Relaxed structures from a DFT study of a neutral C atom on As's site in clean GaAs(001)-β2(2×4)

They can include metastable forms and reference structures, such as a clean host or a free molecule. Learned potentials proposed many of the starting structures, and made any amorphous part.

A slab (As87CGa76H24, net moment 1 μB), relaxed in r2SCAN+rVV10 with the first 56 atoms held:
188
Lattice="15.9741 0 0 0 15.9741 0 0 0 27.5" pbc="T T F"
H 0.833 0 6
H 3.16 0 6
H 7.154 0 6
H 8.82 0 6
H 11.147 0 6
H 15.141 0 6
H 3.16 3.994 6
H 4.827 3.994 6
H 7.154 3.994 6
H 11.147 3.994 6
H 12.814 3.994 6
H 15.141 3.994 6
H 0.833 7.987 6
H 3.16 7.987 6
H 7.154 7.987 6
H 8.82 7.987 6
H 11.147 7.987 6
H 15.141 7.987 6
H 3.16 11.981 6
H 4.827 11.981 6
H 7.154 11.981 6
H 11.147 11.981 6
H 12.814 11.981 6
H 15.141 11.981 6
As 1.997 0 6.994
As 5.99 0 6.994
As 9.984 0 6.994
As 13.977 0 6.994
As 1.997 3.994 6.994
As 5.99 3.994 6.994
As 9.984 3.994 6.994
As 13.977 3.994 6.994
As 1.997 7.987 6.994
As 5.99 7.987 6.994
As 9.984 7.987 6.994
As 13.977 7.987 6.994
As 1.997 11.981 6.994
As 5.99 11.981 6.994
As 9.984 11.981 6.994
As 13.977 11.981 6.994
Ga 1.997 1.997 8.406
Ga 5.99 1.997 8.406
Ga 9.984 1.997 8.406
Ga 13.977 1.997 8.406
Ga 1.997 5.99 8.406
Ga 5.99 5.99 8.406
Ga 9.984 5.99 8.406
Ga 13.977 5.99 8.406
Ga 1.997 9.984 8.406
Ga 5.99 9.984 8.406
Ga 9.984 9.984 8.406
Ga 13.977 9.984 8.406
Ga 1.997 13.977 8.406
Ga 5.99 13.977 8.406
Ga 9.984 13.977 8.406
Ga 13.977 13.977 8.406
As 0.019 2.017 9.824
As 4.007 1.954 9.828
As 8.013 2.023 9.827
As 12.002 1.951 9.821
As 0.019 5.967 9.813
As 4.015 6.035 9.808
As 8.003 5.962 9.806
As 12.001 6.038 9.81
As 4.009 9.944 9.83
As 12.004 9.939 9.822
As 0.018 10.003 9.826
As 8.012 10.012 9.826
As 8.004 13.946 9.806
As 0.018 13.955 9.817
As 4.016 14.019 9.81
As 12.003 14.023 9.811
Ga 0.099 3.998 11.236
Ga 4.036 4.009 11.178
Ga 8.1 4.008 11.245
Ga 12.029 4.001 11.166
Ga 0.038 7.975 11.237
Ga 8.046 7.974 11.211
Ga 0.106 11.984 11.24
Ga 4.044 11.995 11.189
Ga 8.103 11.993 11.25
Ga 12.044 11.987 11.172
Ga 0.04 15.97 11.236
Ga 8.046 15.957 11.211
Ga 4.097 7.974 11.284
Ga 12.095 7.982 11.289
Ga 4.097 15.959 11.284
Ga 12.093 15.967 11.286
As 2.073 4.028 12.636
As 6.05 3.992 12.578
As 10.09 4.031 12.632
As 14.036 4.011 12.58
As 10.05 7.965 12.64
As 2.08 12.012 12.645
As 6.06 11.977 12.592
As 10.097 12.011 12.633
As 14.049 11.997 12.586
As 10.053 15.932 12.643
As 14.06 7.95 12.731
As 2.059 7.963 12.653
As 6.09 7.98 12.686
As 2.058 15.932 12.656
As 6.09 15.97 12.686
As 14.06 15.97 12.729
Ga 2.102 2.01 13.977
Ga 6.072 2.039 14.039
Ga 10.026 2.006 13.967
Ga 14.024 2.077 14.048
Ga 6.072 5.94 14.041
Ga 2.111 10.004 14.004
Ga 6.081 10.015 14.049
Ga 10.039 10.003 13.99
Ga 14.056 10.033 14.029
Ga 6.08 13.935 14.047
Ga 14.017 5.899 14.126
Ga 2.006 5.979 14.118
Ga 10.118 5.99 14.112
Ga 10.127 13.95 14.124
Ga 14.059 13.92 14.099
Ga 2.019 13.951 14.142
As 0.12 2.043 15.365
As 4.063 2.035 15.422
As 8.075 2.073 15.424
As 11.971 2.081 15.402
As 4.059 5.942 15.438
As 8.076 5.903 15.445
As 0.129 10.036 15.376
As 4.084 10.039 15.448
As 8.081 10.04 15.444
As 12.016 10.029 15.369
As 4.081 13.909 15.465
As 8.082 13.905 15.46
As 12.078 5.926 15.635
As 0.003 5.973 15.601
As 0.014 13.931 15.615
As 12.128 13.92 15.597
Ga 8.1 0.013 16.708
Ga 4.072 7.988 16.745
Ga 8.112 7.968 16.716
Ga 4.071 15.969 16.741
Ga 12.216 0.097 16.784
Ga 15.855 0.114 16.822
Ga 12.274 8.102 16.81
Ga 15.813 8.12 16.839
Ga 4.136 3.984 16.918
Ga 0.02 3.898 16.956
Ga 8.19 3.981 17.004
Ga 12.205 11.845 17
Ga 15.908 11.849 17.003
Ga 4.163 11.969 16.991
Ga 8.046 11.967 16.984
Ga 11.572 3.906 17.088
As 1.989 0.001 18.112
As 6.091 0.016 18.053
As 10.161 0.124 18.077
As 13.876 3.137 18.1
As 10.187 7.868 18.066
As 1.982 8.005 18.1
As 6.096 7.968 18.052
C 9.872 3.971 18.224
As 14.022 0.709 18.361
As 2.111 3.975 18.418
As 6.097 3.979 18.414
As 14.041 8.683 18.425
As 2.109 11.959 18.415
As 10.07 11.955 18.437
As 14.058 11.207 18.503
As 6.12 11.964 18.545
Ga 9.526 5.74 19.149
Ga 9.502 2.23 19.183
Ga 2.698 6.142 19.445
Ga 9.525 14.193 19.438
Ga 2.72 1.84 19.48
Ga 9.517 9.729 19.461
Ga 2.729 9.832 19.483
Ga 2.712 14.103 19.455
Ga 6.099 1.824 19.686
Ga 6.101 6.143 19.668
Ga 6.149 9.706 19.749
Ga 6.146 14.226 19.727
As 8.146 6.472 21.028
As 8.136 1.475 21.056
As 4.194 1.251 21.247
As 4.184 6.695 21.22
As 8.095 8.991 21.222
As 4.185 14.717 21.23
As 8.096 14.924 21.2
As 4.193 9.202 21.255

A slab (As87CGa76H24, net moment 1 μB), relaxed in r2SCAN+rVV10 with the first 56 atoms held:
188
Lattice="15.9741 0 0 0 15.9741 0 0 0 27.5" pbc="T T F"
H 0.833 0 6
H 3.16 0 6
H 7.154 0 6
H 8.82 0 6
H 11.147 0 6
H 15.141 0 6
H 3.16 3.994 6
H 4.827 3.994 6
H 7.154 3.994 6
H 11.147 3.994 6
H 12.814 3.994 6
H 15.141 3.994 6
H 0.833 7.987 6
H 3.16 7.987 6
H 7.154 7.987 6
H 8.82 7.987 6
H 11.147 7.987 6
H 15.141 7.987 6
H 3.16 11.981 6
H 4.827 11.981 6
H 7.154 11.981 6
H 11.147 11.981 6
H 12.814 11.981 6
H 15.141 11.981 6
As 1.997 0 6.994
As 5.99 0 6.994
As 9.984 0 6.994
As 13.977 0 6.994
As 1.997 3.994 6.994
As 5.99 3.994 6.994
As 9.984 3.994 6.994
As 13.977 3.994 6.994
As 1.997 7.987 6.994
As 5.99 7.987 6.994
As 9.984 7.987 6.994
As 13.977 7.987 6.994
As 1.997 11.981 6.994
As 5.99 11.981 6.994
As 9.984 11.981 6.994
As 13.977 11.981 6.994
Ga 1.997 1.997 8.406
Ga 5.99 1.997 8.406
Ga 9.984 1.997 8.406
Ga 13.977 1.997 8.406
Ga 1.997 5.99 8.406
Ga 5.99 5.99 8.406
Ga 9.984 5.99 8.406
Ga 13.977 5.99 8.406
Ga 1.997 9.984 8.406
Ga 5.99 9.984 8.406
Ga 9.984 9.984 8.406
Ga 13.977 9.984 8.406
Ga 1.997 13.977 8.406
Ga 5.99 13.977 8.406
Ga 9.984 13.977 8.406
Ga 13.977 13.977 8.406
As 0.02 2.018 9.825
As 4.007 1.959 9.834
As 8.014 2.026 9.835
As 12.001 1.951 9.825
As 0.02 5.961 9.81
As 4.017 6.029 9.806
As 8.002 5.955 9.806
As 11.999 6.034 9.81
As 4.009 9.944 9.829
As 12.001 9.939 9.822
As 0.02 10.007 9.822
As 8.012 10.011 9.83
As 0.021 13.954 9.81
As 4.017 14.024 9.807
As 8.002 13.95 9.807
As 11.999 14.026 9.809
Ga 0.101 3.997 11.243
Ga 4.036 4.012 11.195
Ga 12.038 4 11.175
Ga 0.05 7.976 11.219
Ga 8.044 7.966 11.208
Ga 0.102 11.988 11.235
Ga 4.043 12 11.181
Ga 8.096 11.998 11.248
Ga 12.036 11.991 11.167
Ga 0.048 15.964 11.227
Ga 8.051 15.958 11.22
Ga 8.103 4.01 11.262
Ga 4.097 7.968 11.274
Ga 12.089 7.979 11.283
Ga 4.089 15.96 11.285
Ga 12.091 15.967 11.291
As 6.054 4.002 12.6
As 14.04 4.008 12.588
As 2.066 7.945 12.642
As 10.043 7.945 12.642
As 2.082 12.024 12.632
As 6.053 11.976 12.595
As 10.088 12.023 12.631
As 14.04 12.005 12.576
As 2.071 4.032 12.653
As 10.099 4.032 12.653
As 6.085 7.985 12.681
As 14.071 7.961 12.695
As 2.056 15.936 12.663
As 10.054 15.935 12.663
As 14.071 15.946 12.71
As 6.085 15.972 12.683
Ga 2.094 2.012 13.996
Ga 6.065 2.033 14.044
Ga 10.037 2.011 13.995
Ga 14.052 2.04 14.023
Ga 2.121 9.999 13.956
Ga 10.009 9.999 13.955
Ga 14.051 10.036 13.998
Ga 6.066 13.939 14.042
Ga 14.053 5.932 14.096
Ga 1.992 5.981 14.145
Ga 6.066 5.964 14.056
Ga 10.14 5.98 14.145
Ga 6.065 10.012 14.053
Ga 14.053 13.914 14.108
Ga 1.995 13.951 14.147
Ga 10.139 13.951 14.147
As 0.145 10.025 15.305
As 11.985 10.008 15.306
As 0.116 2.04 15.375
As 4.066 2.049 15.44
As 12.015 2.024 15.376
As 8.065 2.059 15.439
As 4.061 10.035 15.442
As 8.071 10.045 15.441
As 4.056 5.944 15.466
As 8.077 5.935 15.466
As 4.064 13.924 15.458
As 8.069 13.914 15.457
As 12.142 5.975 15.626
As 15.965 5.971 15.625
As 12.137 13.915 15.636
As 15.969 13.911 15.636
Ga 4.055 0.004 16.748
Ga 8.079 0.004 16.737
Ga 12.304 0.107 16.837
Ga 15.804 0.112 16.826
Ga 4.018 7.997 16.762
Ga 8.116 7.997 16.751
Ga 12.382 8.145 16.824
Ga 15.727 8.15 16.814
Ga 12.223 3.867 16.973
Ga 15.886 3.871 16.982
Ga 4.116 3.989 16.963
Ga 8.02 3.989 16.971
Ga 12.205 11.778 16.978
Ga 15.903 11.783 16.986
Ga 4.116 11.978 16.963
Ga 8.02 11.978 16.971
C 14.055 8.878 17.59
As 1.964 0.019 18.095
As 6.07 0.004 18.079
As 10.164 0.018 18.093
As 1.89 8.021 18.12
As 6.07 7.995 18.07
As 10.239 8.02 18.117
As 14.053 10.686 18.307
As 14.058 0.703 18.443
As 2.074 3.982 18.398
As 10.065 3.981 18.4
As 2.077 11.969 18.41
As 10.062 11.968 18.413
As 14.052 3.229 18.501
As 6.066 3.984 18.504
As 6.066 11.97 18.508
Ga 2.638 6.138 19.435
Ga 9.496 6.137 19.436
Ga 2.665 14.124 19.441
Ga 9.47 14.123 19.442
Ga 2.68 1.858 19.473
Ga 9.455 1.858 19.474
Ga 2.671 9.845 19.485
Ga 9.465 9.845 19.486
Ga 6.069 1.779 19.743
Ga 6.069 6.2 19.714
Ga 6.069 9.763 19.741
Ga 6.068 14.185 19.726
As 4.116 6.717 21.217
As 8.02 6.716 21.219
As 4.122 14.708 21.236
As 8.014 14.707 21.239
As 4.129 1.241 21.26
As 8.007 1.241 21.262
As 4.131 9.222 21.257
As 8.006 9.222 21.259

A slab (As87CGa76H24, net moment 1 μB), relaxed in r2SCAN+rVV10 with the first 56 atoms held:
188
Lattice="15.9741 0 0 0 15.9741 0 0 0 27.5" pbc="T T F"
H 0.833 0 6
H 3.16 0 6
H 7.154 0 6
H 8.82 0 6
H 11.147 0 6
H 15.141 0 6
H 3.16 3.994 6
H 4.827 3.994 6
H 7.154 3.994 6
H 11.147 3.994 6
H 12.814 3.994 6
H 15.141 3.994 6
H 0.833 7.987 6
H 3.16 7.987 6
H 7.154 7.987 6
H 8.82 7.987 6
H 11.147 7.987 6
H 15.141 7.987 6
H 3.16 11.981 6
H 4.827 11.981 6
H 7.154 11.981 6
H 11.147 11.981 6
H 12.814 11.981 6
H 15.141 11.981 6
As 1.997 0 6.994
As 5.99 0 6.994
As 9.984 0 6.994
As 13.977 0 6.994
As 1.997 3.994 6.994
As 5.99 3.994 6.994
As 9.984 3.994 6.994
As 13.977 3.994 6.994
As 1.997 7.987 6.994
As 5.99 7.987 6.994
As 9.984 7.987 6.994
As 13.977 7.987 6.994
As 1.997 11.981 6.994
As 5.99 11.981 6.994
As 9.984 11.981 6.994
As 13.977 11.981 6.994
Ga 1.997 1.997 8.406
Ga 5.99 1.997 8.406
Ga 9.984 1.997 8.406
Ga 13.977 1.997 8.406
Ga 1.997 5.99 8.406
Ga 5.99 5.99 8.406
Ga 9.984 5.99 8.406
Ga 13.977 5.99 8.406
Ga 1.997 9.984 8.406
Ga 5.99 9.984 8.406
Ga 9.984 9.984 8.406
Ga 13.977 9.984 8.406
Ga 1.997 13.977 8.406
Ga 5.99 13.977 8.406
Ga 9.984 13.977 8.406
Ga 13.977 13.977 8.406
As 0.02 2.02 9.822
As 4.008 1.957 9.829
As 8.013 2.024 9.83
As 12 1.953 9.822
As 0.02 5.966 9.811
As 4.017 6.037 9.807
As 8.002 5.963 9.807
As 11.999 6.039 9.81
As 4.007 9.943 9.834
As 12.001 9.942 9.824
As 0.02 10.009 9.824
As 8.015 10.009 9.836
As 0.021 13.947 9.81
As 8.003 13.942 9.808
As 4.017 14.016 9.807
As 11.998 14.02 9.809
Ga 0.101 4 11.238
Ga 4.042 4.013 11.18
Ga 8.097 4.011 11.247
Ga 12.038 4.003 11.17
Ga 0.051 7.981 11.223
Ga 8.051 7.968 11.223
Ga 0.1 11.986 11.246
Ga 4.035 11.996 11.192
Ga 12.039 11.989 11.179
Ga 0.052 15.962 11.215
Ga 8.044 15.954 11.211
Ga 4.09 7.971 11.288
Ga 12.089 7.983 11.287
Ga 8.105 11.994 11.259
Ga 4.096 15.956 11.276
Ga 12.087 15.965 11.28
As 2.082 4.036 12.632
As 6.053 3.99 12.591
As 10.088 4.035 12.632
As 14.04 4.017 12.582
As 6.054 11.977 12.593
As 14.04 12.006 12.596
As 2.063 15.933 12.644
As 10.045 15.933 12.645
As 2.054 7.948 12.664
As 10.055 7.948 12.665
As 6.084 7.976 12.688
As 14.071 7.973 12.699
As 2.072 12.019 12.654
As 10.098 12.018 12.654
As 14.071 15.944 12.686
As 6.085 15.97 12.683
Ga 2.12 2.012 13.96
Ga 6.065 2.029 14.049
Ga 10.011 2.012 13.96
Ga 14.051 2.033 13.993
Ga 2.095 9.999 13.997
Ga 6.065 10.013 14.045
Ga 10.037 9.998 13.997
Ga 14.052 10.035 14.024
Ga 6.066 13.938 14.043
Ga 6.066 5.942 14.052
Ga 14.053 5.946 14.091
Ga 1.993 5.963 14.147
Ga 10.14 5.962 14.147
Ga 14.053 13.934 14.108
Ga 1.995 13.967 14.148
Ga 10.138 13.967 14.148
As 11.991 2.039 15.31
As 0.139 2.056 15.308
As 4.062 2.04 15.44
As 8.069 2.05 15.439
As 0.117 10.04 15.376
As 4.066 10.028 15.442
As 8.065 10.037 15.441
As 12.014 10.025 15.377
As 4.058 5.927 15.463
As 8.074 5.917 15.462
As 4.064 13.919 15.459
As 8.068 13.909 15.459
As 12.145 5.948 15.624
As 15.961 5.944 15.623
As 12.139 13.976 15.637
As 15.968 13.971 15.636
Ga 8.082 7.982 16.74
Ga 8.082 15.97 16.74
Ga 12.291 0.186 16.839
Ga 15.818 0.191 16.827
Ga 4.051 7.983 16.751
Ga 12.307 8.107 16.835
Ga 15.802 8.112 16.824
Ga 4.05 15.971 16.752
Ga 12.333 3.826 16.957
Ga 15.775 3.83 16.965
Ga 4.084 3.977 16.968
Ga 8.051 3.976 16.976
Ga 12.22 11.863 16.981
Ga 15.889 11.867 16.989
Ga 4.119 11.969 16.963
Ga 8.016 11.968 16.971
C 14.053 3.084 17.649
As 1.96 0.011 18.108
As 6.069 0.001 18.08
As 10.167 0.011 18.105
As 1.959 7.994 18.095
As 6.07 7.98 18.078
As 10.17 7.994 18.093
As 14.057 1.23 18.272
As 2.006 3.96 18.404
As 10.131 3.96 18.406
As 14.058 8.698 18.445
As 2.08 11.959 18.403
As 10.058 11.959 18.405
As 6.066 3.973 18.499
As 14.052 11.227 18.504
As 6.066 11.963 18.51
Ga 2.64 6.109 19.435
Ga 9.494 6.109 19.436
Ga 2.666 14.106 19.443
Ga 9.469 14.106 19.445
Ga 2.669 1.854 19.483
Ga 9.464 1.854 19.483
Ga 2.68 9.83 19.473
Ga 9.454 9.83 19.473
Ga 6.069 1.774 19.746
Ga 6.068 6.183 19.72
Ga 6.069 9.751 19.745
Ga 6.068 14.18 19.725
As 4.114 6.697 21.221
As 8.021 6.697 21.224
As 4.121 14.705 21.235
As 8.014 14.704 21.237
As 4.129 1.238 21.262
As 8.007 1.238 21.264
As 4.128 9.205 21.257
As 8.009 9.205 21.259

A slab (As87CGa76H24, net moment 1 μB), relaxed in r2SCAN+rVV10 with the first 56 atoms held:
188
Lattice="15.9741 0 0 0 15.9741 0 0 0 27.5" pbc="T T F"
H 0.833 0 6
H 3.16 0 6
H 7.154 0 6
H 8.82 0 6
H 11.147 0 6
H 15.141 0 6
H 3.16 3.994 6
H 4.827 3.994 6
H 7.154 3.994 6
H 11.147 3.994 6
H 12.814 3.994 6
H 15.141 3.994 6
H 0.833 7.987 6
H 3.16 7.987 6
H 7.154 7.987 6
H 8.82 7.987 6
H 11.147 7.987 6
H 15.141 7.987 6
H 3.16 11.981 6
H 4.827 11.981 6
H 7.154 11.981 6
H 11.147 11.981 6
H 12.814 11.981 6
H 15.141 11.981 6
As 1.997 0 6.994
As 5.99 0 6.994
As 9.984 0 6.994
As 13.977 0 6.994
As 1.997 3.994 6.994
As 5.99 3.994 6.994
As 9.984 3.994 6.994
As 13.977 3.994 6.994
As 1.997 7.987 6.994
As 5.99 7.987 6.994
As 9.984 7.987 6.994
As 13.977 7.987 6.994
As 1.997 11.981 6.994
As 5.99 11.981 6.994
As 9.984 11.981 6.994
As 13.977 11.981 6.994
Ga 1.997 1.997 8.406
Ga 5.99 1.997 8.406
Ga 9.984 1.997 8.406
Ga 13.977 1.997 8.406
Ga 1.997 5.99 8.406
Ga 5.99 5.99 8.406
Ga 9.984 5.99 8.406
Ga 13.977 5.99 8.406
Ga 1.997 9.984 8.406
Ga 5.99 9.984 8.406
Ga 9.984 9.984 8.406
Ga 13.977 9.984 8.406
Ga 1.997 13.977 8.406
Ga 5.99 13.977 8.406
Ga 9.984 13.977 8.406
Ga 13.977 13.977 8.406
As 0.018 2.018 9.816
As 4.014 1.982 9.837
As 8.012 2.02 9.818
As 11.995 1.977 9.829
As 0.019 5.975 9.804
As 4.016 6.03 9.805
As 8.004 5.97 9.804
As 11.997 6.034 9.808
As 4.013 9.926 9.836
As 11.994 9.924 9.828
As 0.018 9.999 9.815
As 8.012 10.001 9.818
As 0.019 13.959 9.804
As 4.013 14.015 9.8
As 8.003 13.953 9.798
As 12 14.018 9.804
Ga 0.081 4.005 11.232
Ga 4.063 4.035 11.223
Ga 8.08 4.001 11.248
Ga 11.995 4.026 11.209
Ga 0.037 7.979 11.23
Ga 8.037 7.979 11.23
Ga 0.081 11.984 11.229
Ga 4.03 11.988 11.177
Ga 8.082 11.99 11.235
Ga 12.024 11.978 11.168
Ga 0.039 15.969 11.223
Ga 8.039 15.96 11.207
Ga 12.075 0 11.271
Ga 4.11 7.949 11.309
Ga 12.039 7.959 11.316
Ga 4.079 15.966 11.264
As 2.064 4.032 12.624
As 14.025 4.019 12.575
As 6.08 4.055 12.631
As 2.054 7.954 12.644
As 2.061 12.011 12.621
As 6.043 11.975 12.57
As 10.076 12.003 12.619
As 14.028 11.997 12.573
As 2.05 15.944 12.638
As 10.042 15.941 12.63
As 10.04 4.08 12.673
As 6.105 7.929 12.716
As 10.002 7.901 12.694
As 14.049 7.968 12.689
As 6.071 15.972 12.653
As 14.057 15.959 12.684
Ga 2.087 2.018 13.978
Ga 6.067 2.041 13.999
Ga 10 2.022 13.95
Ga 14.029 2.05 14.008
Ga 2.088 10 13.984
Ga 6.07 10.001 14.009
Ga 9.991 9.981 13.968
Ga 14.028 10.031 14.014
Ga 6.057 13.939 14.012
Ga 13.986 5.941 14.091
Ga 2.029 5.974 14.125
Ga 14.04 13.926 14.077
Ga 1.99 13.959 14.112
Ga 10.113 13.954 14.101
Ga 6.386 5.953 14.227
Ga 9.767 5.961 14.31
As 0.102 2.053 15.344
As 11.985 2.05 15.333
As 0.103 10.033 15.35
As 11.983 10.013 15.34
As 4.065 2.061 15.398
As 8.049 2.133 15.393
As 4.143 5.942 15.387
C 8.048 5.947 15.395
As 8.042 9.936 15.421
As 4.065 10.026 15.408
As 4.055 13.923 15.419
As 8.056 13.912 15.416
As 12.013 5.96 15.551
As 15.956 5.957 15.573
As 12.111 13.946 15.572
As 15.967 13.944 15.585
Ga 8.033 7.659 16.473
Ga 8.006 4.324 16.636
Ga 4.039 0.013 16.697
Ga 8.071 0.045 16.668
Ga 4.045 7.968 16.713
Ga 12.28 0.13 16.782
Ga 15.795 0.129 16.799
Ga 12.251 8.082 16.8
Ga 15.787 8.105 16.801
Ga 12.177 3.898 16.942
Ga 4.114 4.022 16.91
Ga 8.007 11.928 16.905
Ga 12.187 11.85 16.941
Ga 4.114 11.971 16.922
Ga 15.87 3.882 16.96
Ga 15.885 11.859 16.967
As 10.066 7.964 17.94
As 6.065 0.007 18.006
As 10.147 0.026 18.025
As 6.105 7.952 17.962
As 1.957 0.023 18.056
As 1.951 8 18.056
As 9.971 4.032 18.225
As 2.069 3.995 18.344
As 6.123 4.037 18.344
As 14.031 0.712 18.395
As 14.019 8.695 18.392
As 2.08 11.975 18.369
As 10.036 11.961 18.35
As 14.019 3.239 18.455
As 14.028 11.22 18.459
As 6.069 11.972 18.454
Ga 9.406 1.912 19.327
Ga 2.682 1.878 19.41
Ga 2.659 6.132 19.4
Ga 9.472 6.13 19.369
Ga 2.696 9.839 19.418
Ga 9.41 9.8 19.351
Ga 2.673 14.132 19.403
Ga 9.463 14.127 19.381
Ga 6.097 1.835 19.609
Ga 6.063 6.189 19.637
Ga 6.117 9.733 19.634
Ga 6.085 14.201 19.666
As 4.171 1.293 21.166
As 8.013 1.292 21.154
As 4.139 6.709 21.173
As 8.01 6.703 21.164
As 4.185 9.214 21.166
As 8.027 9.207 21.192
As 4.146 14.754 21.175
As 8.023 14.756 21.175

A slab (As87CGa76H24, net moment 1 μB), relaxed in r2SCAN+rVV10 with the first 56 atoms held:
188
Lattice="15.9741 0 0 0 15.9741 0 0 0 27.5" pbc="T T F"
H 0.833 0 6
H 3.16 0 6
H 7.154 0 6
H 8.82 0 6
H 11.147 0 6
H 15.141 0 6
H 3.16 3.994 6
H 4.827 3.994 6
H 7.154 3.994 6
H 11.147 3.994 6
H 12.814 3.994 6
H 15.141 3.994 6
H 0.833 7.987 6
H 3.16 7.987 6
H 7.154 7.987 6
H 8.82 7.987 6
H 11.147 7.987 6
H 15.141 7.987 6
H 3.16 11.981 6
H 4.827 11.981 6
H 7.154 11.981 6
H 11.147 11.981 6
H 12.814 11.981 6
H 15.141 11.981 6
As 1.997 0 6.994
As 5.99 0 6.994
As 9.984 0 6.994
As 13.977 0 6.994
As 1.997 3.994 6.994
As 5.99 3.994 6.994
As 9.984 3.994 6.994
As 13.977 3.994 6.994
As 1.997 7.987 6.994
As 5.99 7.987 6.994
As 9.984 7.987 6.994
As 13.977 7.987 6.994
As 1.997 11.981 6.994
As 5.99 11.981 6.994
As 9.984 11.981 6.994
As 13.977 11.981 6.994
Ga 1.997 1.997 8.406
Ga 5.99 1.997 8.406
Ga 9.984 1.997 8.406
Ga 13.977 1.997 8.406
Ga 1.997 5.99 8.406
Ga 5.99 5.99 8.406
Ga 9.984 5.99 8.406
Ga 13.977 5.99 8.406
Ga 1.997 9.984 8.406
Ga 5.99 9.984 8.406
Ga 9.984 9.984 8.406
Ga 13.977 9.984 8.406
Ga 1.997 13.977 8.406
Ga 5.99 13.977 8.406
Ga 9.984 13.977 8.406
Ga 13.977 13.977 8.406
As 0.018 2.016 9.814
As 4.005 1.959 9.82
As 8.012 2.021 9.818
As 12.001 1.957 9.814
As 0.019 5.975 9.805
As 4.02 6.049 9.814
As 8.004 5.974 9.8
As 11.992 6.053 9.819
As 4.009 9.945 9.825
As 11.999 9.941 9.818
As 0.018 9.999 9.814
As 8.013 10.003 9.825
As 0.019 13.956 9.806
As 4.021 13.993 9.815
As 8.004 13.951 9.8
As 11.994 13.996 9.82
Ga 0.082 4.002 11.228
Ga 4.029 4.015 11.176
Ga 8.083 4.011 11.234
Ga 12.024 4.009 11.166
Ga 0.038 7.982 11.23
Ga 8.039 7.967 11.235
Ga 0.082 11.981 11.232
Ga 4.062 11.969 11.221
Ga 11.992 11.958 11.211
Ga 0.04 15.968 11.222
Ga 8.039 15.96 11.206
Ga 4.109 7.995 11.306
Ga 12.036 8.005 11.318
Ga 8.082 11.997 11.251
Ga 4.079 15.955 11.263
Ga 12.076 15.963 11.27
As 2.062 4.03 12.62
As 6.042 3.998 12.568
As 10.076 4.036 12.618
As 14.029 4.016 12.571
As 2.054 7.955 12.644
As 6.078 11.92 12.628
As 2.064 12.009 12.624
As 14.025 11.995 12.575
As 2.051 15.939 12.637
As 10.042 15.943 12.629
As 6.102 8.036 12.713
As 10.004 8.021 12.704
As 14.049 7.969 12.689
As 10.042 11.945 12.681
As 6.071 15.97 12.651
As 14.058 15.954 12.682
Ga 2.085 2.014 13.97
Ga 6.056 2.03 14.011
Ga 10.02 2.017 13.961
Ga 14.039 2.047 14.002
Ga 6.07 5.967 14.008
Ga 2.123 9.999 13.987
Ga 13.99 10.03 14.014
Ga 6.069 13.93 13.997
Ga 14.03 5.939 14.088
Ga 1.995 5.973 14.123
Ga 10.085 5.991 14.104
Ga 10.093 13.946 14.086
Ga 14.032 13.923 14.081
Ga 1.994 13.956 14.116
Ga 6.364 10.016 14.224
Ga 9.69 10.009 14.207
As 0.107 2.045 15.345
As 11.999 2.039 15.337
As 0.102 10.03 15.336
As 11.904 10.024 15.317
As 4.058 2.046 15.402
As 8.054 2.057 15.398
As 4.063 5.942 15.423
As 8.044 6.032 15.435
As 4.144 10.027 15.376
C 8.031 10.023 15.371
As 8.05 13.839 15.407
As 4.062 13.909 15.411
As 12.097 5.97 15.575
As 15.966 5.954 15.587
As 12.099 13.934 15.565
As 15.966 13.937 15.581
Ga 8.03 8.318 16.462
Ga 8.002 11.638 16.625
Ga 4.044 8.007 16.715
Ga 8.071 15.933 16.667
Ga 4.04 15.965 16.696
Ga 12.282 0.109 16.78
Ga 15.797 0.118 16.797
Ga 12.254 8.132 16.796
Ga 15.786 8.114 16.8
Ga 12.192 3.878 16.941
Ga 4.115 3.99 16.921
Ga 8.007 4.034 16.904
Ga 12.178 11.83 16.937
Ga 4.115 11.944 16.91
Ga 15.886 3.869 16.966
Ga 15.873 11.849 16.957
As 10.064 8.043 17.93
As 10.149 0.004 18.023
As 6.105 8.023 17.959
As 6.066 15.969 18.005
As 1.958 0.003 18.055
As 1.95 8 18.056
As 9.967 11.916 18.216
As 10.039 3.988 18.347
As 6.124 11.916 18.341
As 2.07 11.95 18.344
As 14.033 0.704 18.393
As 2.081 3.969 18.368
As 14.023 8.697 18.397
As 14.031 3.23 18.459
As 6.07 3.979 18.452
As 14.024 11.223 18.46
Ga 9.432 6.174 19.313
Ga 9.428 14.059 19.291
Ga 2.693 1.836 19.432
Ga 9.446 1.845 19.408
Ga 2.678 6.129 19.387
Ga 2.679 9.837 19.428
Ga 9.444 9.843 19.388
Ga 2.665 14.091 19.379
Ga 6.119 6.226 19.614
Ga 6.061 9.77 19.65
Ga 6.099 14.124 19.59
Ga 6.085 1.757 19.682
As 4.178 6.728 21.139
As 4.164 14.65 21.14
As 8.025 14.652 21.126
As 4.155 1.187 21.198
As 8.017 1.186 21.195
As 8.039 6.737 21.162
As 4.148 9.233 21.195
As 8.001 9.241 21.183
